Relaxed structures: Fm-3m Al(100) on Pnma Sb2S3(100)

16 cells of Al(100) on 3 of Sb2S3(100), with [01-1] along [001]; the film is strained by +2.4% and −0.3% in the plane and −1.0% along its normal. The learned potential PET-MAD placed the film on the substrate, for up to three pairs of terminations. DFT then relaxed up to 6 Å on each side of the interface, with the rest of the substrate held and the rest of the film rigid, and the same atoms of each slab alone.

The strained slab of Fm-3m Al(100) alone (Al96), relaxed in r2SCAN+rVV10:
96
Lattice="0 11.2201 0 -11.5166 0 0 0 0 23.04" pbc="T T F"
Al -9.986 1.376 6.397
Al -7.107 1.376 6.397
Al -4.228 1.376 6.397
Al -1.349 1.376 6.397
Al -9.986 4.181 6.397
Al -7.107 4.181 6.397
Al -4.228 4.181 6.397
Al -1.349 4.181 6.397
Al -9.986 6.986 6.397
Al -7.107 6.986 6.397
Al -4.228 6.986 6.397
Al -1.349 6.986 6.397
Al -9.986 9.791 6.397
Al -7.107 9.791 6.397
Al -4.228 9.791 6.397
Al -1.349 9.791 6.397
Al -11.425 2.779 8.404
Al -8.546 2.779 8.404
Al -5.667 2.779 8.404
Al -2.788 2.779 8.404
Al -11.425 5.584 8.404
Al -8.546 5.584 8.404
Al -5.667 5.584 8.404
Al -2.788 5.584 8.404
Al -11.425 8.389 8.404
Al -8.546 8.389 8.404
Al -5.667 8.389 8.404
Al -2.788 8.389 8.404
Al -11.425 11.194 8.404
Al -8.546 11.194 8.404
Al -5.667 11.194 8.404
Al -2.788 11.194 8.404
Al -9.986 1.377 10.474
Al -7.107 1.377 10.474
Al -4.227 1.377 10.474
Al -1.348 1.377 10.474
Al -9.986 4.182 10.474
Al -7.107 4.182 10.474
Al -4.227 4.182 10.474
Al -1.348 4.182 10.474
Al -9.986 6.987 10.474
Al -7.107 6.987 10.474
Al -4.227 6.987 10.474
Al -1.348 6.987 10.474
Al -9.986 9.792 10.474
Al -7.107 9.792 10.474
Al -4.227 9.792 10.474
Al -1.348 9.792 10.474
Al -11.425 2.779 12.523
Al -8.546 2.779 12.523
Al -5.667 2.779 12.523
Al -2.788 2.779 12.523
Al -11.425 5.584 12.523
Al -8.546 5.584 12.523
Al -5.667 5.584 12.523
Al -2.788 5.584 12.523
Al -11.425 8.389 12.523
Al -8.546 8.389 12.523
Al -5.667 8.389 12.523
Al -2.788 8.389 12.523
Al -11.425 11.194 12.523
Al -8.546 11.194 12.523
Al -5.667 11.194 12.523
Al -2.788 11.194 12.523
Al -9.986 1.374 14.519
Al -7.106 1.374 14.519
Al -4.227 1.374 14.519
Al -1.348 1.374 14.519
Al -9.986 4.179 14.519
Al -7.106 4.179 14.519
Al -4.227 4.179 14.519
Al -1.348 4.179 14.519
Al -9.986 6.984 14.519
Al -7.106 6.984 14.519
Al -4.227 6.984 14.519
Al -1.348 6.984 14.519
Al -9.986 9.79 14.519
Al -7.106 9.79 14.519
Al -4.227 9.79 14.519
Al -1.348 9.79 14.519
Al -11.425 2.776 16.532
Al -8.546 2.776 16.532
Al -5.667 2.776 16.532
Al -2.788 2.776 16.532
Al -11.425 5.581 16.532
Al -8.546 5.581 16.532
Al -5.667 5.581 16.532
Al -2.788 5.581 16.532
Al -11.425 8.386 16.532
Al -8.546 8.386 16.532
Al -5.667 8.386 16.532
Al -2.788 8.386 16.532
Al -11.425 11.191 16.532
Al -8.546 11.191 16.532
Al -5.667 11.191 16.532
Al -2.788 11.191 16.532
